Relaxed crystal structures

Rb2MgS2 (Ibam), relaxed in r2SCAN+rVV10:
{"group": "Ibam", "cell": {"a": 7.093, "b": 13.135, "c": 6.362}, "sites": [["Mg", "4a", 0, 0, 0.25], ["Rb", "8j", 0.1533, 0.3508, 0], ["S", "8j", 0.1877, 0.1001, 0]]}

Cs2MgS2 (Ibam), relaxed in r2SCAN+rVV10:
{"group": "Ibam", "cell": {"a": 7.344, "b": 13.802, "c": 6.474}, "sites": [["Mg", "4a", 0, 0, 0.25], ["Cs", "8j", 0.1547, 0.3488, 0], ["S", "8j", 0.1786, 0.0955, 0]]}

Cs2MgS3 (Cc), relaxed in r2SCAN+rVV10:
{"group": "Ia", "cell": {"a": 7.089, "b": 8.176, "c": 13.838, "beta": 103.47}, "sites": [["Mg", "4a", 0.246, -0.0359, 0.9862], ["S", "4a", 0.9303, 0.8705, 0.8947], ["S", "4a", 0.9647, 0.2512, 0.0823], ["S", "4a", 0.1702, 0.0683, 0.1397], ["Cs", "4a", 0.9947, 0.343, 0.837], ["Cs", "4a", 0.0136, 0.6549, 0.1544]]}

Tl2MgS2 (Ibam), relaxed in r2SCAN+rVV10:
{"group": "Ibam", "cell": {"a": 6.744, "b": 12.579, "c": 6.294}, "sites": [["Mg", "4a", 0, 0, 0.25], ["Tl", "8j", 0.145, 0.3491, 0], ["S", "8j", 0.1936, 0.107, 0]]}

Tl2MgS2 (C2/c), no spin, relaxed in r2SCAN+rVV10:
{"group": "I2/a", "cell": {"a": 6.478, "b": 12.526, "c": 6.626, "beta": 100.31}, "sites": [["Mg", "4e", 0.25, -0.0115, 0], ["Tl", "8f", -0.0062, 0.3463, 0.134], ["S", "8f", 0.0515, 0.1049, 0.1975]]}

Cs2Mg2S3 (C2/m), relaxed in r2SCAN+rVV10:
{"group": "C2/m", "cell": {"a": 19.352, "b": 6.001, "c": 7.722, "beta": 102.39}, "sites": [["Mg", "8j", 0.1727, 0.2524, 0.8767], ["S", "4i", 0.2226, 0, 0.1337], ["S", "4i", 0.1452, 0, 0.6311], ["S", "4i", 0.4162, 0, 0.0712], ["Cs", "4i", 0.9764, 0, 0.7568], ["Cs", "4i", 0.3255, 0, 0.6129]]}

Cs2MgS2 (P-4m2), no spin, relaxed in r2SCAN+rVV10:
{"group": "P-4m2", "cell": {"a": 4.318, "c": 8.071}, "sites": [["Mg", "1a", 0, 0, 0], ["S", "2g", 0, 0.5, 0.1673], ["Cs", "2g", 0, 0.5, 0.6546]]}

Cs2Mg2S3 (C2/m), relaxed in r2SCAN+rVV10:
{"group": "C2/m", "cell": {"a": 13.661, "b": 4.156, "c": 8.612, "beta": 123.33}, "sites": [["Cs", "4i", 0.4297, 0, 0.6454], ["Mg", "4i", 0.1919, 0, 0.0659], ["S", "2a", 0, 0, 0], ["S", "4i", 0.1952, 0, 0.7781]]}

MgB2S4 (P42/m), relaxed in r2SCAN+rVV10:
{"group": "P4_2/m", "cell": {"a": 6.808, "c": 6.917}, "sites": [["Mg", "2e", 0, 0, 0.25], ["S", "4j", 0.1378, 0.2287, 0], ["B", "4j", 0.3587, 0.087, 0], ["S", "4j", 0.3905, 0.8168, 0]]}

Rb4Mg2S5 (P1), relaxed in r2SCAN+rVV10:
{"group": "P1", "cell": {"a": 6.682, "b": 7.673, "c": 8.215, "alpha": 57.94, "beta": 72.86, "gamma": 91.68}, "sites": [["Mg", "1a", 0.272, 0.991, 0.979], ["Mg", "1a", 0.7286, 0.0211, 0.9882], ["S", "1a", 0.0575, 0.9799, 0.7914], ["S", "1a", 0.8244, 0.1388, 0.1931], ["S", "1a", 0.0074, 0.9105, 0.3016], ["S", "1a", 0.5585, 0.3047, 0.8012], ["S", "1a", 0.4386, 0.7056, 0.1683], ["Rb", "1a", 0.1461, 0.5069, 0.6647], ["Rb", "1a", 0.8406, 0.4993, 0.3088], ["Rb", "1a", 0.6399, 0.787, 0.7136], ["Rb", "1a", 0.3374, 0.2254, 0.2889]]}

Rb2MgS3 (P-1), no spin, relaxed in r2SCAN+rVV10:
{"group": "P-1", "cell": {"a": 7.019, "b": 7.782, "c": 8.228, "alpha": 57.14, "beta": 73.88, "gamma": 91.83}, "sites": [["Mg", "2i", 0.2902, -0.0334, -0.0059], ["S", "2i", 1.0064, 0.9049, 0.2886], ["S", "2i", 0.8402, 0.1436, 0.1914], ["S", "2i", 0.4687, 0.7041, 0.18], ["Rb", "2i", 0.1739, 0.5268, 0.6607], ["Rb", "2i", 0.3365, 0.2254, 0.2828]]}

Cs2MgS3 (P-1), no spin, relaxed in r2SCAN+rVV10:
{"group": "P-1", "cell": {"a": 6.951, "b": 8.248, "c": 8.517, "alpha": 57.05, "beta": 75.46, "gamma": 93.73}, "sites": [["Mg", "2i", 0.2895, 0.9718, 0.9876], ["S", "2i", 0.0055, 0.9063, 0.2738], ["S", "2i", 0.846, 0.1339, 0.1932], ["S", "2i", 0.459, 0.7173, 0.1763], ["Cs", "2i", 0.1703, 0.5309, 0.6638], ["Cs", "2i", 0.3342, 0.2291, 0.2806]]}

Rb2MgS3 (P-1), relaxed in r2SCAN+rVV10:
{"group": "P-1", "cell": {"a": 7.017, "b": 7.784, "c": 8.228, "alpha": 57.14, "beta": 73.9, "gamma": 91.86}, "sites": [["Mg", "2i", 0.2902, 0.9666, 0.9941], ["S", "2i", 0.0064, 0.9048, 0.2886], ["S", "2i", 0.8403, 0.1435, 0.1915], ["S", "2i", 0.4687, 0.7041, 0.18], ["Rb", "2i", 0.174, 0.5268, 0.6607], ["Rb", "2i", 0.3363, 0.2255, 0.2828]]}

Cs2MgS3 (P-1), relaxed in r2SCAN+rVV10:
{"group": "P-1", "cell": {"a": 6.937, "b": 8.25, "c": 8.532, "alpha": 56.93, "beta": 75.41, "gamma": 93.79}, "sites": [["Mg", "2i", 0.2893, 0.972, 0.9871], ["S", "2i", 0.0037, 0.9052, 0.2734], ["S", "2i", 0.846, 0.1343, 0.1931], ["S", "2i", 0.4582, 0.7167, 0.1762], ["Cs", "2i", 0.1712, 0.5324, 0.6627], ["Cs", "2i", 0.333, 0.2286, 0.2801]]}

Cs2MgS3 (P-1), relaxed in PBEsol:
{"group": "P-1", "cell": {"a": 7.031, "b": 8.148, "c": 8.479, "alpha": 57.07, "beta": 74.76, "gamma": 92.84}, "sites": [["Mg", "2i", 0.2908, 0.9713, 0.9883], ["S", "2i", 0.0067, 0.9051, 0.2769], ["S", "2i", 0.8445, 0.134, 0.1932], ["S", "2i", 0.4617, 0.7144, 0.1763], ["Cs", "2i", 0.1741, 0.5277, 0.6638], ["Cs", "2i", 0.331, 0.2233, 0.2833]]}

Cs2MgS3 (P21/c), relaxed in r2SCAN+rVV10:
{"group": "P2_1/c", "cell": {"a": 7.239, "b": 13.337, "c": 8.068, "beta": 92.52}, "sites": [["Mg", "4e", 0.2959, 0.9956, 0.9748], ["S", "4e", 0.1229, 0.1458, 0.056], ["S", "4e", 0.8962, 0.1149, 0.2055], ["S", "4e", 0.5158, 0.073, 0.7959], ["Cs", "4e", 0.0502, 0.8731, 0.3487], ["Cs", "4e", 0.448, 0.1726, 0.3896]]}

Cs2MgS3 (C2/m), relaxed in r2SCAN+rVV10:
{"group": "I2/m", "cell": {"a": 7.286, "b": 6.279, "c": 16.524, "beta": 76.54}, "sites": [["Mg", "4g", 0, 0.262, 0], ["S", "4i", 0.203, 0, 0.0539], ["S", "4i", 0.1163, 0, 0.1848], ["S", "4i", 0.3147, 0, 0.6], ["Cs", "4i", 0.3737, 0, 0.8064], ["Cs", "4i", 0.8297, 0, 0.6187]]}

Cs2MgS3 (Pbcm), relaxed in r2SCAN+rVV10:
{"group": "Pbcm", "cell": {"a": 7.232, "b": 16.727, "c": 6.29}, "sites": [["Mg", "4c", 0.5992, 0.25, 0], ["S", "4d", 0.8196, 0.3195, 0.25], ["S", "4d", 0.8265, 0.4446, 0.25], ["S", "4d", 0.4731, 0.3421, 0.75], ["Cs", "4d", 0.3495, 0.4471, 0.25], ["Cs", "4d", 1.0016, 0.3714, 0.75]]}
